Fe9Ge (C2/m)

The starting structure is a guess, made by putting other elements into another crystal's structure, and relaxing or resizing it with learned potentials.

Structure relaxed by PBEsol in the program Quantum ESPRESSO. Also run on that structure: r2SCAN (VASP) and MS0 (VASP). Relaxed separately: the machine-learned potential MACE-MPA-0.

Computing times, on virtual CPUs of a shared Intel Xeon server
Method | k-points | One run
PBEsol (Quantum ESPRESSO) | 9×9×7 | 6.4 min on 16 CPUs
r2SCAN (VASP) | 9×9×7 | not given
MS0 (VASP) | 9×9×7 | not given
MACE-MPA-0 | n/a | under 1 s on 1 CPU
PBEsol+DMFT (w2dynamics) | 10×8×10 | not given
One run is the wall time to compute the 10-atom cell from scratch, at fixed geometry with those k-points, plus any analysis of its bands, orbitals and charges, which differs between methods. DMFT's k-points and times are for primitive cells, which can have fewer atoms, and one run covers its bands and all the iterations of its loop.

MS0 is the first meta-GGA “made simple”. The density of states is a broadened average over interpolated bands, and can be 20% or more from the value at the Fermi level itself. The spins were started parallel, and another order may lie lower. The k-mesh alone can make changes of about 3% in the density of states, so its trend here is hardly resolved.

The crystal is monoclinic, C2/m (No. 12), with a = 11.954 Å, b = 3.978 Å, c = 4.879 Å, β = 105.7°. Its sites are Fe 2a (0, 0, 0), 4i (0.1993, 0, 0.301), 4i (0.7975, 0, 0.194), 4i (0.6030, 0, 0.397), 4i (0.4001, 0, 0.104); Ge 2c (0, 0, 1/2).

Property | Method and value
Formation energy (eV/atom) | PBEsol gives −0.062, MACE-MPA-0 gives −0.046
Spin moment per atom (μB) | PBEsol gives 1.99, r2SCAN gives 2.24, MS0 gives 2.10
Volume per atom (Å³) | PBEsol gives 11.17, MACE-MPA-0 gives 11.98
Bulk modulus (GPa) | MACE-MPA-0 gives 196
Density of states at E_F (states/eV per atom) | PBEsol gives 0.82, r2SCAN gives 0.39, MS0 gives 0.62

It has no band gap in PBEsol, and the states at the Fermi level are mainly Fe d. In VASP, PBEsol gives a density of states at E_F of 0.90 states/eV per atom. Dynamical mean-field theory (PBEsol+DMFT in w2dynamics; U = 6.6 eV and J = 0.82 eV on Fe d) describes the paramagnet at 600 K. Such results depend on U and J. The paramagnet is a bad metal, in which d electrons of Fe scatter too strongly to form quasiparticles, so it has no mass enhancement. It has unscreened d moments of up to 2.2 μB.

At 0 K, MACE-MPA-0 finds no imaginary vibration in a supercell of 80 atoms.